Relaxed structures from a DFT study of Nb on Au's site at the 1/2⟨110⟩ 60° dislocation in Au (Fm-3m)

They can include metastable forms and reference structures, such as a clean host or a free molecule. Learned potentials proposed many of the starting structures, and made any amorphous part.

The host alone in the dipole's cell (Au630), relaxed in PBEsol:
630
Lattice="43.9403 0 -0.7218 1.2405 28.2963 0.7132 0 0 8.6613" pbc="T T T"
Au 30.898 0.944 -0.379
Au 25.762 1.048 -0.359
Au 36.045 0.956 -0.277
Au 20.598 1.246 -0.286
Au 27.482 3.317 -0.309
Au 32.587 3.256 -0.284
Au 22.343 3.484 -0.264
Au 42.463 10.467 -0.264
Au 44.093 12.923 -0.321
Au 37.707 3.279 -0.156
Au 29.203 5.614 -0.243
Au 34.266 5.583 -0.192
Au 24.117 5.735 -0.234
Au 30.933 7.942 -0.176
Au 25.958 8.037 -0.188
Au 40.888 8.031 -0.162
Au 37.557 10.347 -0.157
Au 39.203 12.778 -0.186
Au 40.848 15.215 -0.2
Au 42.472 17.647 -0.218
Au 41.219 1.049 -0.068
Au 39.331 5.637 -0.108
Au 35.922 7.942 -0.146
Au 32.637 10.303 -0.127
Au 27.719 10.375 -0.126
Au 29.421 12.727 -0.065
Au 34.317 12.698 -0.105
Au 35.974 15.122 -0.089
Au 37.597 17.567 -0.061
Au 42.842 3.41 -0.024
Au 24.541 12.894 -0.036
Au 31.095 15.093 -0.015
Au 26.217 15.231 0.035
Au 32.749 17.485 0.031
Au 39.181 20.022 -0.03
Au 21.354 15.452 0.074
Au 27.898 17.573 0.099
Au 23.052 17.79 0.145
Au 29.638 19.94 0.146
Au 34.386 19.933 0.082
Au 32.21 22.332 0.143
Au 37.485 22.38 0.122
Au 24.841 20.127 0.201
Au 19.929 20.302 0.224
Au 26.924 22.434 0.218
Au 33.931 24.628 0.185
Au 28.719 24.678 0.228
Au 3.418 10.666 0.269
Au 21.757 22.606 0.272
Au 39.146 24.696 0.317
Au 23.527 24.861 0.304
Au 30.441 26.945 0.264
Au 35.608 26.941 0.29
Au 25.272 27.098 0.326
Au 1.867 8.208 0.388
Au 1.799 15.387 0.369
Au 20.109 27.293 0.397
Au 40.818 26.998 0.543
Au 42.774 22.468 0.58
Au 0.494 5.775 0.713
Au 44.383 24.811 0.692
Au 2.457 1.239 0.805
Au 4.097 3.591 0.917
Au 33.466 0.942 1.093
Au 28.333 0.979 1.065
Au 23.183 1.143 1.118
Au 7.662 1.351 1.085
Au 30.035 3.273 1.136
Au 18.012 1.334 1.193
Au 12.848 1.4 1.218
Au 35.144 3.259 1.212
Au 24.92 3.39 1.15
Au 19.751 3.582 1.217
Au 31.735 5.588 1.218
Au 26.666 5.664 1.198
Au 21.545 5.822 1.233
Au 5.761 5.898 1.224
Au 43.357 8.107 1.224
Au 40.011 10.398 1.245
Au 41.647 12.837 1.196
Au 43.294 15.285 1.17
Au 38.635 0.983 1.28
Au 9.334 3.659 1.262
Au 14.542 3.7 1.284
Au 36.799 5.597 1.295
Au 16.305 5.97 1.303
Au 33.429 7.931 1.283
Au 28.441 7.977 1.257
Au 38.409 7.977 1.301
Au 23.492 8.119 1.263
Au 18.646 8.322 1.307
Au 30.175 10.324 1.317
Au 35.1 10.313 1.308
Au 25.275 10.454 1.324
Au 36.761 12.731 1.304
Au 38.409 15.168 1.304
Au 40.026 17.601 1.316
Au 41.596 20.023 1.275
Au 43.806 1.14 1.449
Au 40.27 3.332 1.357
Au 41.872 5.698 1.374
Au 11.007 5.98 1.366
Au 9.122 8.33 1.444
Au 13.89 8.419 1.369
Au 20.42 10.669 1.357
Au 15.572 10.831 1.417
Au 31.869 12.694 1.362
Au 26.977 12.796 1.392
Au 22.11 13.006 1.426
Au 33.537 15.089 1.395
Au 35.174 17.517 1.433
Au 10.721 10.801 1.496
Au 12.356 13.234 1.533
Au 17.24 13.196 1.471
Au 28.653 15.142 1.455
Au 23.785 15.341 1.499
Au 18.916 15.545 1.533
Au 30.323 17.503 1.511
Au 36.775 19.989 1.486
Au 4.004 22.616 1.546
Au 2.067 27.171 1.468
Au 5.866 10.718 1.619
Au 7.485 13.149 1.627
Au 9.132 15.587 1.625
Au 14.023 15.634 1.564
Au 25.476 17.678 1.568
Au 20.619 17.889 1.6
Au 10.79 18.008 1.618
Au 15.715 18.008 1.606
Au 32.012 19.908 1.558
Au 27.253 20.022 1.619
Au 7.476 20.34 1.625
Au 12.455 20.394 1.639
Au 34.857 22.341 1.558
Au 29.556 22.365 1.624
Au 9.08 22.722 1.625
Au 31.325 24.631 1.641
Au 5.604 24.983 1.56
Au 7.236 27.334 1.633
Au 4.296 8.295 1.67
Au 4.245 15.476 1.737
Au 5.879 17.917 1.687
Au 2.531 20.205 1.712
Au 22.398 20.224 1.661
Au 17.444 20.357 1.665
Au 40.108 22.419 1.679
Au 24.325 22.522 1.693
Au 14.144 22.74 1.703
Au 19.21 22.674 1.725
Au 36.535 24.66 1.654
Au 26.117 24.762 1.711
Au 10.731 25.063 1.705
Au 33.023 26.926 1.703
Au 27.858 27.006 1.733
Au 0.971 10.565 1.813
Au 2.598 13.026 1.765
Au 0.98 17.745 1.847
Au 20.953 24.951 1.775
Au 15.84 25.058 1.786
Au 38.207 26.968 1.826
Au 22.687 27.201 1.809
Au 12.406 27.382 1.825
Au 17.54 27.357 1.859
Au 41.772 24.726 1.986
Au 43.414 27.074 2.109
Au 1.488 3.501 2.22
Au 3.093 5.848 2.314
Au 5.052 1.318 2.366
Au 30.898 0.944 2.508
Au 25.762 1.048 2.529
Au 36.045 0.956 2.61
Au 20.598 1.246 2.601
Au 10.262 1.38 2.627
Au 27.482 3.317 2.578
Au 32.587 3.256 2.603
Au 22.343 3.484 2.623
Au 6.723 3.623 2.591
Au 29.203 5.614 2.644
Au 42.463 10.467 2.623
Au 44.093 12.923 2.566
Au 44.024 20.101 2.555
Au 15.429 1.388 2.66
Au 37.707 3.279 2.731
Au 11.938 3.694 2.737
Au 17.148 3.66 2.698
Au 34.266 5.583 2.695
Au 24.117 5.735 2.653
Au 18.942 5.908 2.709
Au 30.933 7.942 2.711
Au 35.922 7.942 2.741
Au 25.958 8.037 2.699
Au 40.888 8.031 2.725
Au 21.054 8.219 2.725
Au 37.557 10.347 2.73
Au 39.203 12.778 2.701
Au 40.848 15.215 2.687
Au 42.472 17.647 2.669
Au 41.219 1.049 2.819
Au 39.331 5.637 2.779
Au 8.383 5.939 2.796
Au 13.651 5.997 2.784
Au 11.514 8.386 2.846
Au 16.263 8.397 2.781
Au 32.637 10.303 2.76
Au 27.719 10.375 2.761
Au 22.843 10.556 2.78
Au 17.997 10.769 2.828
Au 29.421 12.727 2.822
Au 34.317 12.698 2.782
Au 35.974 15.122 2.798
Au 37.597 17.567 2.826
Au 42.842 3.41 2.863
Au 13.145 10.839 2.897
Au 24.541 12.894 2.851
Au 19.678 13.114 2.891
Au 14.798 13.238 2.942
Au 31.095 15.093 2.872
Au 26.217 15.231 2.922
Au 32.749 17.485 2.918
Au 39.181 20.022 2.857
Au 1.438 22.538 2.922
Au 3.031 24.902 2.941
Au 6.713 8.3 2.967
Au 8.297 10.752 2.992
Au 9.92 13.196 3.019
Au 21.354 15.452 2.961
Au 11.575 15.624 3.033
Au 16.472 15.608 2.99
Au 27.898 17.573 2.986
Au 23.052 17.79 3.032
Au 18.172 17.963 3.049
Au 29.638 19.94 3.033
Au 34.386 19.933 2.969
Au 32.21 22.332 3.03
Au 37.485 22.38 3.009
Au 6.547 22.68 3.029
Au 4.653 27.264 2.984
Au 5.044 13.1 3.134
Au 6.69 15.538 3.118
Au 8.332 17.971 3.086
Au 13.252 18.023 3.052
Au 24.841 20.127 3.088
Au 4.998 20.283 3.091
Au 19.929 20.302 3.111
Au 9.962 20.378 3.069
Au 14.951 20.387 3.098
Au 26.924 22.434 3.105
Au 11.612 22.741 3.112
Au 33.931 24.628 3.072
Au 28.719 24.678 3.116
Au 8.168 25.039 3.072
Au 3.418 10.666 3.156
Au 3.428 17.845 3.199
Au 21.757 22.606 3.159
Au 16.675 22.719 3.165
Au 39.146 24.696 3.205
Au 23.527 24.861 3.191
Au 18.392 25.019 3.232
Au 13.289 25.07 3.204
Au 30.441 26.945 3.151
Au 35.608 26.941 3.177
Au 25.272 27.098 3.213
Au 9.826 27.364 3.192
Au 1.867 8.208 3.275
Au 1.799 15.387 3.256
Au 20.109 27.293 3.284
Au 14.975 27.384 3.3
Au 40.818 26.998 3.43
Au 42.774 22.468 3.467
Au 0.494 5.775 3.6
Au 44.383 24.811 3.579
Au 2.457 1.239 3.692
Au 4.097 3.591 3.804
Au 33.466 0.942 3.98
Au 28.333 0.979 3.952
Au 23.183 1.143 4.005
Au 7.662 1.351 3.972
Au 30.035 3.273 4.023
Au 24.92 3.39 4.037
Au 18.012 1.334 4.08
Au 12.848 1.4 4.105
Au 35.144 3.259 4.099
Au 19.751 3.582 4.104
Au 9.334 3.659 4.149
Au 31.735 5.588 4.105
Au 26.666 5.664 4.085
Au 21.545 5.822 4.12
Au 5.761 5.898 4.111
Au 28.441 7.977 4.144
Au 43.357 8.107 4.111
Au 40.011 10.398 4.132
Au 41.647 12.837 4.084
Au 43.294 15.285 4.057
Au 38.635 0.983 4.167
Au 40.27 3.332 4.244
Au 14.542 3.7 4.171
Au 36.799 5.597 4.182
Au 16.305 5.97 4.191
Au 33.429 7.931 4.17
Au 38.409 7.977 4.188
Au 23.492 8.119 4.15
Au 18.646 8.322 4.194
Au 30.175 10.324 4.204
Au 35.1 10.313 4.195
Au 25.275 10.454 4.211
Au 20.42 10.669 4.245
Au 31.869 12.694 4.249
Au 36.761 12.731 4.191
Au 38.409 15.168 4.191
Au 40.026 17.601 4.203
Au 41.596 20.023 4.162
Au 43.806 1.14 4.336
Au 41.872 5.698 4.261
Au 11.007 5.98 4.253
Au 9.122 8.33 4.332
Au 13.89 8.419 4.256
Au 15.572 10.831 4.304
Au 26.977 12.796 4.279
Au 22.11 13.006 4.313
Au 28.653 15.142 4.342
Au 33.537 15.089 4.282
Au 35.174 17.517 4.32
Au 10.721 10.801 4.383
Au 12.356 13.234 4.42
Au 17.24 13.196 4.358
Au 23.785 15.341 4.386
Au 18.916 15.545 4.42
Au 30.323 17.503 4.398
Au 32.012 19.908 4.445
Au 36.775 19.989 4.373
Au 34.857 22.341 4.446
Au 4.004 22.616 4.433
Au 5.604 24.983 4.447
Au 2.067 27.171 4.355
Au 5.866 10.718 4.506
Au 7.485 13.149 4.514
Au 9.132 15.587 4.513
Au 14.023 15.634 4.451
Au 25.476 17.678 4.456
Au 20.619 17.889 4.487
Au 10.79 18.008 4.505
Au 15.715 18.008 4.493
Au 27.253 20.022 4.506
Au 22.398 20.224 4.548
Au 7.476 20.34 4.512
Au 12.455 20.394 4.526
Au 29.556 22.365 4.511
Au 9.08 22.722 4.512
Au 31.325 24.631 4.528
Au 36.535 24.66 4.541
Au 7.236 27.334 4.52
Au 4.296 8.295 4.557
Au 4.245 15.476 4.625
Au 5.879 17.917 4.574
Au 2.531 20.205 4.599
Au 17.444 20.357 4.553
Au 40.108 22.419 4.566
Au 24.325 22.522 4.581
Au 14.144 22.74 4.59
Au 19.21 22.674 4.612
Au 26.117 24.762 4.598
Au 10.731 25.063 4.592
Au 33.023 26.926 4.59
Au 27.858 27.006 4.62
Au 0.971 10.565 4.7
Au 2.598 13.026 4.652
Au 0.98 17.745 4.734
Au 20.953 24.951 4.662
Au 15.84 25.058 4.673
Au 38.207 26.968 4.713
Au 22.687 27.201 4.696
Au 12.406 27.382 4.712
Au 17.54 27.357 4.746
Au 41.772 24.726 4.873
Au 43.414 27.074 4.996
Au 1.488 3.501 5.107
Au 3.093 5.848 5.201
Au 5.052 1.318 5.253
Au 30.898 0.944 5.395
Au 25.762 1.048 5.416
Au 44.024 20.101 5.442
Au 36.045 0.956 5.497
Au 20.598 1.246 5.488
Au 10.262 1.38 5.514
Au 15.429 1.388 5.547
Au 27.482 3.317 5.465
Au 32.587 3.256 5.49
Au 22.343 3.484 5.51
Au 6.723 3.623 5.478
Au 29.203 5.614 5.531
Au 24.117 5.735 5.54
Au 42.463 10.467 5.511
Au 44.093 12.923 5.453
Au 37.707 3.279 5.618
Au 11.938 3.694 5.624
Au 17.148 3.66 5.585
Au 34.266 5.583 5.582
Au 18.942 5.908 5.596
Au 30.933 7.942 5.598
Au 35.922 7.942 5.629
Au 25.958 8.037 5.586
Au 40.888 8.031 5.613
Au 21.054 8.219 5.612
Au 32.637 10.303 5.647
Au 37.557 10.347 5.617
Au 27.719 10.375 5.649
Au 39.203 12.778 5.588
Au 40.848 15.215 5.574
Au 42.472 17.647 5.556
Au 41.219 1.049 5.706
Au 42.842 3.41 5.75
Au 39.331 5.637 5.666
Au 8.383 5.939 5.683
Au 13.651 5.997 5.671
Au 11.514 8.386 5.733
Au 16.263 8.397 5.668
Au 22.843 10.556 5.667
Au 17.997 10.769 5.715
Au 29.421 12.727 5.709
Au 34.317 12.698 5.669
Au 24.541 12.894 5.738
Au 35.974 15.122 5.685
Au 37.597 17.567 5.714
Au 39.181 20.022 5.745
Au 13.145 10.839 5.784
Au 19.678 13.114 5.778
Au 14.798 13.238 5.83
Au 31.095 15.093 5.759
Au 26.217 15.231 5.809
Au 21.354 15.452 5.848
Au 32.749 17.485 5.806
Au 1.438 22.538 5.809
Au 3.031 24.902 5.828
Au 6.713 8.3 5.854
Au 8.297 10.752 5.879
Au 9.92 13.196 5.906
Au 11.575 15.624 5.92
Au 16.472 15.608 5.878
Au 27.898 17.573 5.873
Au 23.052 17.79 5.919
Au 13.252 18.023 5.939
Au 18.172 17.963 5.936
Au 29.638 19.94 5.92
Au 34.386 19.933 5.856
Au 32.21 22.332 5.917
Au 37.485 22.38 5.896
Au 6.547 22.68 5.916
Au 4.653 27.264 5.871
Au 3.418 10.666 6.043
Au 5.044 13.1 6.021
Au 6.69 15.538 6.005
Au 8.332 17.971 5.973
Au 24.841 20.127 5.975
Au 4.998 20.283 5.978
Au 19.929 20.302 5.999
Au 9.962 20.378 5.956
Au 14.951 20.387 5.985
Au 26.924 22.434 5.992
Au 21.757 22.606 6.046
Au 11.612 22.741 5.999
Au 33.931 24.628 5.959
Au 28.719 24.678 6.003
Au 8.168 25.039 5.96
Au 30.441 26.945 6.038
Au 1.799 15.387 6.143
Au 3.428 17.845 6.086
Au 16.675 22.719 6.052
Au 39.146 24.696 6.092
Au 23.527 24.861 6.078
Au 18.392 25.019 6.119
Au 13.289 25.07 6.091
Au 35.608 26.941 6.064
Au 25.272 27.098 6.1
Au 9.826 27.364 6.079
Au 1.867 8.208 6.162
Au 20.109 27.293 6.171
Au 14.975 27.384 6.188
Au 40.818 26.998 6.317
Au 42.774 22.468 6.354
Au 0.494 5.775 6.487
Au 44.383 24.811 6.467
Au 2.457 1.239 6.579
Au 4.097 3.591 6.691
Au 28.333 0.979 6.839
Au 33.466 0.942 6.867
Au 23.183 1.143 6.893
Au 7.662 1.351 6.859
Au 30.035 3.273 6.91
Au 24.92 3.39 6.924
Au 43.294 15.285 6.944
Au 18.012 1.334 6.968
Au 12.848 1.4 6.992
Au 35.144 3.259 6.986
Au 19.751 3.582 6.991
Au 9.334 3.659 7.037
Au 31.735 5.588 6.992
Au 26.666 5.664 6.972
Au 21.545 5.822 7.007
Au 5.761 5.898 6.998
Au 28.441 7.977 7.031
Au 23.492 8.119 7.037
Au 43.357 8.107 6.998
Au 40.011 10.398 7.019
Au 41.647 12.837 6.971
Au 41.596 20.023 7.049
Au 38.635 0.983 7.054
Au 40.27 3.332 7.131
Au 14.542 3.7 7.058
Au 36.799 5.597 7.069
Au 41.872 5.698 7.148
Au 11.007 5.98 7.14
Au 16.305 5.97 7.078
Au 33.429 7.931 7.058
Au 38.409 7.977 7.075
Au 18.646 8.322 7.081
Au 13.89 8.419 7.144
Au 30.175 10.324 7.091
Au 35.1 10.313 7.082
Au 25.275 10.454 7.098
Au 20.42 10.669 7.132
Au 31.869 12.694 7.136
Au 36.761 12.731 7.078
Au 38.409 15.168 7.078
Au 40.026 17.601 7.09
Au 43.806 1.14 7.223
Au 9.122 8.33 7.219
Au 15.572 10.831 7.191
Au 26.977 12.796 7.166
Au 22.11 13.006 7.2
Au 17.24 13.196 7.245
Au 28.653 15.142 7.229
Au 33.537 15.089 7.169
Au 35.174 17.517 7.208
Au 2.067 27.171 7.242
Au 10.721 10.801 7.27
Au 12.356 13.234 7.307
Au 23.785 15.341 7.274
Au 18.916 15.545 7.307
Au 14.023 15.634 7.338
Au 30.323 17.503 7.285
Au 25.476 17.678 7.343
Au 32.012 19.908 7.332
Au 36.775 19.989 7.26
Au 34.857 22.341 7.333
Au 4.004 22.616 7.32
Au 5.604 24.983 7.335
Au 4.296 8.295 7.444
Au 5.866 10.718 7.393
Au 7.485 13.149 7.402
Au 9.132 15.587 7.4
Au 20.619 17.889 7.375
Au 10.79 18.008 7.392
Au 15.715 18.008 7.381
Au 27.253 20.022 7.393
Au 22.398 20.224 7.435
Au 7.476 20.34 7.399
Au 12.455 20.394 7.413
Au 17.444 20.357 7.44
Au 29.556 22.365 7.398
Au 9.08 22.722 7.399
Au 31.325 24.631 7.415
Au 36.535 24.66 7.428
Au 7.236 27.334 7.407
Au 2.598 13.026 7.539
Au 4.245 15.476 7.512
Au 5.879 17.917 7.461
Au 2.531 20.205 7.486
Au 40.108 22.419 7.453
Au 24.325 22.522 7.468
Au 14.144 22.74 7.477
Au 19.21 22.674 7.499
Au 26.117 24.762 7.485
Au 20.953 24.951 7.549
Au 10.731 25.063 7.479
Au 33.023 26.926 7.478
Au 27.858 27.006 7.507
Au 0.971 10.565 7.587
Au 0.98 17.745 7.621
Au 15.84 25.058 7.56
Au 38.207 26.968 7.6
Au 22.687 27.201 7.583
Au 12.406 27.382 7.599
Au 17.54 27.357 7.633
Au 41.772 24.726 7.76
Au 43.414 27.074 7.883
Au 1.488 3.501 7.994
Au 5.052 1.318 8.14
Au 3.093 5.848 8.088
Au 44.024 20.101 8.329
Au 10.262 1.38 8.401
Au 15.429 1.388 8.434
Au 6.723 3.623 8.365
Au 11.938 3.694 8.511
Au 17.148 3.66 8.473
Au 18.942 5.908 8.483
Au 21.054 8.219 8.499
Au 8.383 5.939 8.57
Au 13.651 5.997 8.558
Au 11.514 8.386 8.62
Au 16.263 8.397 8.555
Au 22.843 10.556 8.554
Au 17.997 10.769 8.602
Au 6.713 8.3 8.742
Au 13.145 10.839 8.671
Au 19.678 13.114 8.665
Au 14.798 13.238 8.717
Au 1.438 22.538 8.696
Au 3.031 24.902 8.715
Au 8.297 10.752 8.766
Au 9.92 13.196 8.793
Au 11.575 15.624 8.807
Au 16.472 15.608 8.765
Au 13.252 18.023 8.826
Au 18.172 17.963 8.823
Au 9.962 20.378 8.843
Au 6.547 22.68 8.803
Au 8.168 25.039 8.847
Au 4.653 27.264 8.758
Au 5.044 13.1 8.908
Au 6.69 15.538 8.892
Au 8.332 17.971 8.86
Au 4.998 20.283 8.866
Au 14.951 20.387 8.872
Au 11.612 22.741 8.886
Au 16.675 22.719 8.939
Au 3.428 17.845 8.973
Au 18.392 25.019 9.006
Au 13.289 25.07 8.978
Au 9.826 27.364 8.966
Au 14.975 27.384 9.075
